Relaxed structures: In0.3125Al0.6875As0.1875Sb0.8125/GaSb on InAs(110)

Each layer is strained to the substrate's lattice, and an alloy is one quasirandom cell.

Bulk In0.3125Al0.6875As0.1875Sb0.8125, strained in its (110) plane (11 Al, 3 As, 5 In and 13 Sb atoms), relaxed in r2SCAN+rVV10:
32
Lattice="8.6069 0 0 0 12.172 0 0 0 8.8325" pbc="T T T"
Al 4.361 0.092 0.991
Al 4.347 6.212 0.987
Sb 2.284 10.644 0.963
Sb 6.415 4.575 1.058
Al 8.558 6.111 1.084
Sb 6.337 10.521 1.09
In 8.575 12.146 1.101
Sb 2.182 4.683 1.156
Sb 4.323 1.547 3.234
Sb 8.596 1.634 3.338
Al 2.195 3.121 3.314
Al 6.419 3.144 3.304
Sb 4.416 7.507 3.325
Sb 8.492 7.557 3.324
In 2.185 9.114 3.279
Al 6.411 9.185 3.419
Sb 2.195 4.65 5.476
Al 8.574 6.074 5.545
In 8.473 12.065 5.535
In 4.414 0.019 5.601
Sb 6.4 4.553 5.572
Al 4.328 6.188 5.636
As 6.397 10.452 5.553
Sb 2.181 10.56 5.634
Al 6.349 9.075 7.642
Sb 8.501 1.581 7.711
In 2.263 3.023 7.736
Al 6.334 3.028 7.746
As 4.336 7.589 7.712
Sb 8.594 7.611 7.721
Al 2.278 8.984 7.734
As 4.423 1.504 7.8

A superlattice of the two layers (22 Al, 6 As, 32 Ga, 10 In and 58 Sb atoms), relaxed in r2SCAN:
128
Lattice="8.6069 0 0 0 12.172 0 0 0 34.9836" pbc="T T T"
Sb 2.225 10.648 1.008
Al 4.33 0.034 1.09
In 8.577 0.069 1.067
Sb 6.463 4.527 1.064
Sb 2.143 4.559 1.106
Al 4.324 6.066 1.113
Al 8.584 6.096 1.112
Sb 6.38 10.562 1.189
Sb 4.323 1.531 3.292
Al 2.179 3.08 3.326
Al 6.43 3.116 3.327
In 2.175 9.061 3.29
Sb 8.59 1.606 3.385
Sb 4.418 7.466 3.376
Sb 8.49 7.506 3.364
Al 6.424 9.149 3.462
Sb 2.199 4.621 5.483
Sb 6.394 4.523 5.6
Al 8.574 6.031 5.582
As 6.391 10.408 5.594
In 8.476 12.009 5.561
In 4.412 12.155 5.642
Al 4.326 6.163 5.689
Sb 2.189 10.51 5.651
Sb 8.501 1.533 7.74
In 2.259 2.985 7.743
Sb 8.594 7.576 7.748
Al 6.348 9.036 7.677
As 4.422 1.471 7.833
Al 6.337 2.989 7.769
As 4.332 7.558 7.76
Al 2.276 8.954 7.767
Sb 2.283 10.609 9.834
Al 4.357 0.059 9.85
Sb 6.418 4.539 9.915
Al 8.559 6.076 9.937
Al 4.346 6.171 9.854
Sb 6.334 10.491 9.941
Sb 2.18 4.645 9.997
In 8.574 12.114 9.981
Sb 4.321 1.522 12.083
Sb 8.596 1.61 12.219
Al 2.195 3.095 12.159
Al 6.417 3.115 12.164
Sb 4.42 7.461 12.192
Sb 8.492 7.522 12.171
In 2.19 9.076 12.154
Al 6.411 9.148 12.255
Sb 2.191 4.611 14.327
In 4.416 -0.001 14.45
Sb 6.405 4.502 14.445
Al 8.572 6.035 14.386
As 6.402 10.436 14.363
In 8.473 12.055 14.43
Al 4.329 6.15 14.507
Sb 2.181 10.543 14.501
Al 6.354 9.072 16.443
As 4.332 7.595 16.549
Sb 8.591 7.591 16.541
In 2.248 2.962 16.572
Al 6.344 2.984 16.633
Al 2.268 8.979 16.61
As 4.417 1.472 16.654
Sb 8.502 1.484 16.689
Ga 4.322 6.22 18.647
Ga 4.329 0.05 18.673
Sb 6.412 4.605 18.733
Ga 8.579 6.104 18.721
Sb 2.197 10.64 18.703
Sb 6.422 10.608 18.656
Sb 2.183 4.67 18.781
Ga 8.596 12.096 18.77
Sb 0.004 1.538 20.873
Sb 4.303 1.543 20.863
Ga 2.161 3.085 20.896
Ga 6.448 3.074 20.889
Sb 8.605 7.646 20.874
Sb 4.305 7.651 20.874
Ga 2.16 9.176 20.897
Ga 6.447 9.167 20.876
Ga 4.302 0.035 23.038
Ga 0.001 6.127 23.043
Ga 4.304 6.103 23.022
Sb 6.462 10.692 23.04
Ga 0.002 0.056 23.056
Sb 2.146 4.586 23.068
Sb 6.463 4.588 23.051
Sb 2.145 10.688 23.057
Sb 0.001 1.563 25.216
Sb 4.305 1.553 25.209
Ga 2.155 3.082 25.237
Ga 6.454 3.083 25.221
Sb 0 7.636 25.217
Sb 4.306 7.63 25.191
Ga 2.155 9.16 25.21
Ga 6.455 9.165 25.208
Ga -0.001 0.032 27.359
Ga 4.307 0.038 27.378
Sb 2.156 4.6 27.398
Sb 6.453 4.598 27.384
Ga -0.001 6.123 27.389
Ga 4.307 6.131 27.374
Sb 2.154 10.684 27.367
Sb 6.455 10.677 27.385
Sb 0 1.547 29.517
Ga 6.457 3.078 29.547
Sb 4.305 7.655 29.536
Ga 2.152 9.171 29.529
Sb 4.306 1.547 29.552
Ga 2.153 3.077 29.56
Sb 0.002 7.644 29.555
Ga 6.459 9.173 29.569
Ga 0.002 0.026 31.669
Ga 4.303 0.027 31.718
Sb 2.159 4.613 31.714
Sb 6.45 4.621 31.694
Ga 0.003 6.138 31.729
Ga 4.303 6.138 31.696
Sb 2.153 10.672 31.697
Sb 6.456 10.673 31.759
Sb 0.001 1.621 33.756
Ga 6.439 3.088 33.833
Ga 2.167 9.139 33.844
Sb 4.308 1.548 33.879
Ga 2.17 3.103 33.879
Sb 0.003 7.632 33.915
Sb 4.303 7.598 33.9
Ga 6.442 9.136 33.93
